Relaxed structures from a DFT study of these cases:
- bulk polar (Pca21) Hf0.5Zr0.5O2; ordered alloy, stress-free
- bulk rock-salt TiN; stress-free
- a shorted capacitor of polar (Pca21) Hf0.5Zr0.5O2 (001) between Ti-ended TiN(111) electrodes; 8 cation planes thick, ordered alloy, rock-salt TiN strained to fit the film, abrupt single-domain model

They can include metastable forms, forms that only their symmetry keeps from distorting, and reference structures, such as a clean host or a free molecule. Many lattices were held, and may come from another functional. Learned potentials proposed many of the starting structures, and made any amorphous part.

A periodic stack of film and electrode (21 Hf, 30 N, 96 O, 46 Ti and 21 Zr atoms), relaxed in r2SCAN+rVV10 with its third lattice vector free:
214
Lattice="5.2453 0 0 0.0046 15.1053 0 -2.4494 2.322 29.7764" pbc="T T T"
Hf 5.198 9.867 0.01
Zr 2.586 12.532 0.047
O 0.812 1.454 0.716
O 3.471 5.887 0.68
O 0.839 6.527 0.728
O 3.434 0.793 0.808
O 3.488 10.929 0.792
O 0.848 11.492 0.777
O 4.088 3.446 1.049
O 1.452 3.883 1.063
O 4.111 8.508 1.112
O 1.46 13.912 1.119
O 1.473 8.901 1.217
O 4.134 13.562 1.195
Hf 0.197 2.486 2.415
Zr 2.826 4.86 2.408
Hf 0.232 7.535 2.471
Zr 2.839 9.89 2.505
Hf 0.219 12.561 2.48
Zr 2.835 14.918 2.499
O 1.929 1.499 3.196
O 4.588 5.857 3.185
O 1.961 6.532 3.192
O 4.616 10.885 3.241
O 1.982 11.587 3.213
O 4.577 0.847 3.255
O 3.873 3.49 3.658
O 1.233 3.857 3.666
O 3.904 8.505 3.706
O 1.259 8.893 3.744
O 3.9 13.547 3.741
O 1.245 13.93 3.722
Zr 2.504 2.486 4.97
Hf -0.12 4.833 4.958
Zr 2.509 7.514 5.004
Hf -0.11 9.869 5.014
Zr 2.512 12.558 5.024
Hf -0.117 14.91 5.008
O 3.372 0.789 5.719
O 0.758 1.477 5.745
O 3.379 5.808 5.688
O 0.742 6.513 5.712
O 3.371 10.843 5.702
O 0.747 11.557 5.74
O 4.093 3.46 6.229
O 1.446 3.854 6.229
O 4.084 8.493 6.253
O 1.444 8.885 6.264
O 4.089 13.54 6.278
O 1.444 13.931 6.27
Hf 0.218 2.499 7.515
Zr 2.842 4.837 7.511
Hf 0.218 7.527 7.518
Zr 2.837 9.88 7.534
Hf 0.225 12.574 7.538
Zr 2.842 14.92 7.54
O -0.643 5.834 8.239
O 1.98 6.55 8.204
O -0.63 10.872 8.231
O 1.987 11.603 8.219
O -0.651 0.821 8.277
O 1.963 1.51 8.253
O 3.902 3.468 8.782
O 1.262 3.864 8.78
O 3.909 8.505 8.776
O 1.262 8.899 8.782
O 3.912 13.552 8.81
O 1.268 13.944 8.811
Hf -0.121 4.822 10.044
Zr 2.508 7.519 10.043
Hf -0.117 9.872 10.044
Zr 2.505 2.488 10.067
Zr 2.505 12.568 10.068
Hf -0.115 14.904 10.072
O 3.369 5.805 10.742
O 3.348 10.833 10.694
O 0.749 1.476 10.817
O 0.735 6.517 10.753
O 0.733 11.58 10.759
O 3.394 15.905 10.817
O 4.082 3.466 11.329
O 1.435 3.851 11.318
O 4.074 8.494 11.294
O 1.429 8.891 11.292
O 4.083 13.542 11.351
O 1.443 13.939 11.353
Zr 2.841 9.881 12.547
Hf 0.203 2.494 12.602
Zr 2.834 4.853 12.579
Hf 0.222 7.536 12.555
Hf 0.247 12.579 12.595
Zr 2.865 14.907 12.63
O 1.975 6.572 13.242
O -0.622 10.839 13.187
O 1.939 1.498 13.344
O -0.643 5.848 13.337
O 1.997 11.615 13.275
O -0.672 15.955 13.461
O 1.272 3.876 13.846
O 3.95 8.462 13.822
O 1.313 8.947 13.814
O 3.912 3.471 13.87
O 3.979 13.539 13.894
O 1.313 13.985 13.914
Zr 2.452 2.495 15.125
Hf -0.165 4.825 15.137
Zr 2.401 7.602 15.121
Hf -0.214 9.817 15.055
Zr 2.484 12.59 15.153
Hf -0.166 14.822 15.237
O -1.171 11.465 15.717
O 1.287 6.023 15.857
O 3.778 6.234 16.037
O 1.364 11.025 15.964
O 1.154 16.185 16.146
O 3.776 16.263 16.105
O 3.446 9.027 16.243
O 0.823 8.443 16.273
O 1.182 3.599 16.371
O 3.803 3.694 16.387
O 1.143 13.594 16.441
O 3.762 13.783 16.499
Ti 2.504 5.006 16.933
Ti 0.018 12.069 17.067
Ti 2.544 15.119 17.238
Ti -0.176 2.245 17.359
Ti 1.777 9.762 17.549
Ti -0.622 8.243 17.664
O 2.735 11.243 18.622
O 0.026 3.73 18.704
O 2.643 5.283 18.725
O 0.028 6.786 18.723
O 2.742 8.281 18.661
O 0.023 12.821 18.769
Ti 0.958 11.29 19.825
Ti 3.516 12.726 19.831
Ti 0.906 14.314 19.844
Ti 3.481 15.836 19.815
Ti 0.889 2.237 19.87
Ti 3.598 3.743 19.887
Ti 0.819 5.246 19.858
Ti 3.541 6.767 19.942
Ti 0.958 8.314 19.869
Ti 3.553 9.786 19.907
N -0.855 14.321 20.935
N -0.833 2.232 20.995
N 1.776 3.765 20.99
N -0.854 5.244 21.035
N 1.779 6.751 21.032
N -0.818 11.304 20.997
N 1.78 12.815 20.976
N 1.79 15.818 20.972
N -0.822 8.272 21.064
N 1.809 9.786 21.051
Ti 0.044 15.829 22.148
Ti 2.641 2.218 22.177
Ti 0.028 3.766 22.211
Ti 2.689 5.243 22.207
Ti 0.042 6.757 22.208
Ti 2.648 8.283 22.241
Ti 0.029 9.801 22.218
Ti 2.672 11.293 22.195
Ti 0.042 12.814 22.165
Ti 2.674 14.33 22.157
N 0.899 2.241 23.414
N -1.723 3.746 23.437
N 0.912 5.261 23.447
N 0.917 11.286 23.43
N -1.703 12.801 23.408
N 0.915 14.317 23.39
N -1.719 15.831 23.4
N -1.709 6.765 23.456
N 0.911 8.279 23.455
N -1.712 9.789 23.455
Ti -0.839 2.236 24.64
Ti 1.778 12.796 24.64
Ti -0.838 14.328 24.622
Ti 1.759 15.832 24.637
Ti 1.788 3.748 24.671
Ti -0.844 5.254 24.709
Ti 1.775 6.764 24.708
Ti -0.823 8.279 24.704
Ti 1.8 9.784 24.71
Ti -0.818 11.294 24.672
N 0.068 12.82 25.808
N 2.692 14.31 25.795
N 0.014 15.828 25.812
N 2.622 2.241 25.854
N 0.013 3.745 25.864
N 2.682 5.269 25.891
N 0.061 6.749 25.935
N 2.645 8.285 25.899
N 0.034 9.792 25.885
N 2.653 11.293 25.883
Ti -1.655 12.801 26.904
Ti 0.949 14.319 26.878
Ti -1.723 15.841 26.916
Ti 0.807 2.227 26.981
Ti -1.775 3.751 27.006
Ti 0.959 5.202 26.985
Ti -1.689 6.806 26.973
Ti 0.912 8.279 27.027
Ti -1.698 9.789 27.045
Ti 0.859 11.315 27.024
O 1.858 12.891 28.086
O -0.765 14.346 28.075
O 1.77 3.608 28.243
O 1.653 15.856 28.311
O -1.011 17.27 28.256
O -1.007 11.383 28.356
Zr 0.093 4.751 29.72
Hf 2.717 7.241 29.743
Zr 0.07 9.825 29.721
Hf 2.636 17.311 29.69

A periodic stack of film and electrode (21 Hf, 30 N, 96 O, 46 Ti and 21 Zr atoms), relaxed in r2SCAN+rVV10 with its third lattice vector free:
214
Lattice="5.2453 0 0 0.0046 15.1053 0 0.0434 -0.0168 29.7722" pbc="T T T"
Ti 2.505 2.639 0.084
Ti 5.126 4.914 0.08
Ti 4.981 10.18 0.099
Ti 2.339 12.461 0.09
Ti 5.031 0.056 0.349
Ti 2.4 7.49 0.348
O 3.488 1.066 0.82
O 3.479 6.044 0.804
O 3.451 11.113 0.828
O 0.87 1.482 0.851
O 0.856 6.481 0.853
O 0.826 11.53 0.868
O 4.025 3.613 1.094
O 1.391 3.918 1.096
O 3.932 8.65 1.115
O 1.335 8.949 1.122
O 3.979 13.702 1.126
O 1.31 13.981 1.113
Hf 0.083 2.602 2.443
Zr 2.695 4.992 2.435
Hf 0.03 7.65 2.411
Zr 2.642 10.02 2.446
Zr 2.642 15.057 2.395
Hf 0.031 12.685 2.455
O 4.444 0.964 3.243
O 1.82 6.658 3.225
O 1.806 1.595 3.27
O 4.434 6.025 3.282
O 4.399 11.061 3.286
O 1.77 11.661 3.276
O 3.725 3.623 3.685
O 1.08 3.98 3.687
O 3.692 8.679 3.699
O 1.04 8.993 3.697
O 3.684 13.716 3.693
O 1.049 14.032 3.7
Zr 2.363 2.611 4.992
Hf 4.98 4.965 4.984
Zr 2.359 7.644 4.985
Hf 4.971 10.009 4.986
Zr 2.354 12.683 4.989
Hf 4.97 15.042 4.981
O 3.238 0.933 5.749
O 3.24 5.965 5.743
O 0.603 1.591 5.767
O 0.618 6.618 5.779
O 3.236 11.005 5.758
O 0.609 11.656 5.789
O 3.945 3.604 6.247
O 1.299 3.972 6.246
O 3.947 8.64 6.257
O 1.306 9.009 6.256
O 3.946 13.673 6.261
O 1.299 14.046 6.255
Hf 0.053 2.617 7.518
Zr 2.671 4.975 7.513
Hf 0.067 7.667 7.512
Zr 2.678 10.026 7.521
Hf 0.065 12.699 7.526
Zr 2.679 15.042 7.52
O 4.414 0.961 8.306
O 1.805 1.63 8.254
O 4.422 6.013 8.291
O 1.795 6.659 8.29
O 4.436 11.031 8.301
O 1.811 11.708 8.278
O 3.728 3.624 8.773
O 1.089 3.986 8.78
O 3.74 8.66 8.802
O 1.096 9.022 8.806
O 3.738 13.686 8.811
O 1.095 14.064 8.807
Hf 4.985 4.977 10.022
Zr 2.364 2.585 10.05
Zr 2.369 7.661 10.052
Hf 4.978 10.003 10.052
Zr 2.352 12.704 10.072
Hf 4.952 15.031 10.07
O 0.567 1.619 10.765
O 3.258 5.996 10.812
O 3.245 11.006 10.821
O 0.616 11.661 10.811
O 3.242 0.944 10.875
O 0.634 6.617 10.87
O 3.937 3.634 11.268
O 1.296 3.98 11.311
O 1.277 14.051 11.344
O 3.968 8.642 11.355
O 1.323 9.008 11.353
O 3.917 13.678 11.371
Hf 0.036 2.645 12.531
Zr 2.681 4.977 12.554
Hf 0.108 7.671 12.598
Zr 2.72 10.012 12.602
Hf 0.064 12.673 12.576
Zr 2.652 14.994 12.699
O 1.728 1.637 13.173
O 4.439 6.031 13.411
O 1.804 6.622 13.439
O 4.479 10.969 13.377
O 1.822 11.687 13.36
O 4.303 1.104 13.57
O 3.776 3.644 13.75
O 1.153 3.94 13.845
O 1.01 14.055 13.846
O 3.818 8.608 13.908
O 1.195 9.023 13.911
O 3.808 13.546 13.886
Zr 2.445 2.392 14.956
Hf 5.039 4.916 15.054
Hf 4.976 9.953 15.136
Zr 2.274 12.806 15.118
Zr 2.383 7.662 15.182
Hf 4.681 15.002 15.187
O 0.835 1.305 15.983
O 3.653 11.306 16.04
O 1.093 6.225 16.111
O 3.727 6.298 16.149
O 1.01 11.335 16.093
O 3.763 3.785 16.159
O 0.832 13.805 16.344
O 1.152 3.695 16.374
O 1.07 8.794 16.437
O 3.74 8.81 16.432
O 3.603 1.318 16.48
O 3.564 13.773 16.597
Zr 2.09 0.099 17.234
Hf 4.979 2.672 17.444
Zr 2.432 5.014 17.439
Hf 5.058 7.397 17.392
Hf 4.945 12.357 17.428
Zr 2.405 10.112 17.549
O 0.69 1.312 18.704
O 3.244 2.997 18.682
O 0.606 10.74 18.669
O 3.263 11.989 18.697
O 0.573 13.57 18.875
O 3.163 15.077 18.969
Ti 1.531 3.015 20
Ti 4.067 4.513 19.963
Ti 1.42 6.065 19.994
Ti 4.1 10.524 20.017
Ti 4.042 1.498 20.082
Ti 4.019 7.529 20.064
Ti 1.376 9.105 20.054
Ti 1.475 12.052 20.083
Ti 4.052 13.57 20.123
Ti 1.393 15.071 20.148
N 4.958 3.004 21.14
N 2.316 4.529 21.144
N 4.921 6.033 21.105
N 2.268 7.56 21.108
N 2.306 1.5 21.186
N 4.898 9.04 21.168
N 2.324 10.545 21.195
N 4.943 12.059 21.188
N 2.297 13.574 21.223
N 4.911 15.085 21.222
Ti 0.535 4.527 22.309
Ti 3.169 6.023 22.324
Ti 0.559 7.531 22.327
Ti 3.166 9.044 22.347
Ti 3.2 -0.011 22.374
Ti 0.561 1.505 22.375
Ti 3.178 3.025 22.355
Ti 0.532 10.553 22.382
Ti 3.181 12.061 22.388
Ti 0.566 13.571 22.408
N 1.43 -0.005 23.612
N 4.056 1.514 23.599
N 1.43 3.022 23.585
N 4.057 4.525 23.576
N 1.427 6.025 23.576
N 4.044 7.533 23.582
N 1.426 9.043 23.592
N 4.05 10.547 23.615
N 1.431 12.055 23.622
N 4.058 13.57 23.619
Ti 4.917 -0.012 24.846
Ti 2.299 1.503 24.835
Ti 4.929 3.025 24.841
Ti 2.307 4.516 24.819
Ti 4.92 6.023 24.808
Ti 2.296 7.531 24.829
Ti 4.922 9.035 24.821
Ti 2.302 13.585 24.841
Ti 2.314 10.563 24.856
Ti 4.934 12.054 24.873
N 3.194 -0.011 26.023
N 0.557 1.501 26.045
N 3.164 3.022 26.019
N 0.544 4.52 26.015
N 3.183 6.031 26.028
N 0.57 7.533 26.005
N 3.181 9.033 26.038
N 0.546 10.556 26.035
N 3.169 12.061 26.042
N 0.565 13.587 26.052
Ti 3.997 1.512 27.136
Ti 1.376 6.024 27.129
Ti 1.383 9.05 27.136
Ti 4.005 13.572 27.141
Ti 1.486 -0.011 27.165
Ti 1.463 3.017 27.166
Ti 4.079 4.526 27.161
Ti 4.111 7.526 27.156
Ti 4.094 10.53 27.177
Ti 1.476 12.078 27.186
O 2.282 1.495 28.286
O 4.919 6.035 28.284
O 2.321 7.562 28.312
O 4.931 8.983 28.323
O 2.312 13.646 28.328
O 4.95 15.066 28.313
